Relaxed point defects in SiTe2Ba4 (I-42d)

Each is one defect in a periodic cell, named by the atoms that it adds and removes. Nearby atoms may have rearranged, and its site needn't be the most stable one. Unless it was free, the lattice is the bulk crystal's, which may come from another functional.

One Te vacancy (Ba48Si12Te23), relaxed in r2SCAN:
83
Lattice="10.2951 0 0 0 -10.2951 0 0 0 -31.6963" pbc="T T T"
Si 0.035 -10.264 -31.686
Ba 7.144 -9.611 -31.23
Ba 3.273 -0.544 -31.172
Te 6.369 -2.574 -30.376
Ba 3.273 -4.604 -29.58
Ba 7.144 -5.832 -29.521
Si 0.035 -5.178 -29.066
Ba 0.641 -8.403 -28.579
Ba 9.637 -1.973 -28.58
Te 7.704 -9.124 -27.735
Te 2.582 -1.222 -27.747
Ba 4.452 -8.383 -26.914
Ba 5.83 -1.962 -26.904
Si 5.15 -5.184 -26.466
Ba 1.94 -4.494 -25.988
Ba 8.35 -5.862 -25.943
Te 1.196 -7.742 -25.095
Te 9.092 -2.603 -25.104
Ba 1.937 -0.705 -24.256
Ba 8.355 -9.642 -24.25
Si 5.144 -0.02 -23.79
Ba 4.46 -7.11 -23.328
Ba 5.822 -3.223 -23.312
Te 7.713 -6.364 -22.459
Te 2.57 -3.967 -22.472
Ba 0.676 -7.105 -21.611
Ba 9.613 -3.228 -21.607
Si 10.288 -0.018 -21.136
Ba 7.08 -9.627 -20.669
Ba 3.2 -0.693 -20.669
Te 3.942 -7.733 -19.821
Te 6.339 -2.586 -19.82
Ba 7.08 -5.839 -18.964
Ba 3.201 -4.478 -18.971
Si 10.289 -5.154 -18.496
Ba 0.675 -8.361 -18.021
Ba 9.609 -1.945 -18.027
Te 7.715 -9.102 -17.174
Te 2.568 -1.204 -17.171
Ba 4.461 -8.361 -16.319
Ba 5.823 -1.947 -16.324
Si 5.142 -5.152 -15.851
Ba 8.349 -5.828 -15.378
Ba 1.935 -4.467 -15.381
Te 1.192 -7.721 -14.527
Te 9.09 -2.574 -14.527
Ba 8.349 -9.614 -13.677
Ba 1.935 -0.68 -13.674
Si 5.142 -10.29 -13.204
Ba 4.461 -7.082 -12.736
Ba 5.823 -3.201 -12.731
Te 7.715 -6.34 -11.881
Te 2.568 -3.943 -11.883
Ba 0.675 -7.082 -11.033
Ba 9.609 -3.202 -11.028
Si 10.289 -10.288 -10.559
Ba 7.08 -9.603 -10.091
Ba 3.201 -0.669 -10.084
Te 3.942 -7.71 -9.234
Te 6.339 -2.562 -9.235
Ba 7.08 -5.816 -8.386
Ba 3.2 -4.455 -8.386
Si 10.288 -5.13 -7.918
Ba 0.676 -8.337 -7.444
Ba 9.613 -1.92 -7.448
Te 7.713 -9.079 -6.596
Te 2.57 -1.181 -6.583
Ba 4.46 -8.333 -5.727
Ba 5.822 -1.924 -5.743
Si 5.144 -5.128 -5.265
Ba 8.355 -5.8 -4.805
Ba 1.937 -4.442 -4.799
Te 1.196 -7.701 -3.96
Te 9.092 -2.545 -3.951
Ba 8.35 -9.581 -3.112
Ba 1.94 -0.653 -3.067
Si 5.15 -10.259 -2.589
Ba 5.83 -3.186 -2.151
Ba 4.452 -7.06 -2.141
Te 7.704 -6.319 -1.32
Te 2.582 -3.926 -1.308
Ba 0.641 -7.04 -0.476
Ba 9.637 -3.175 -0.475
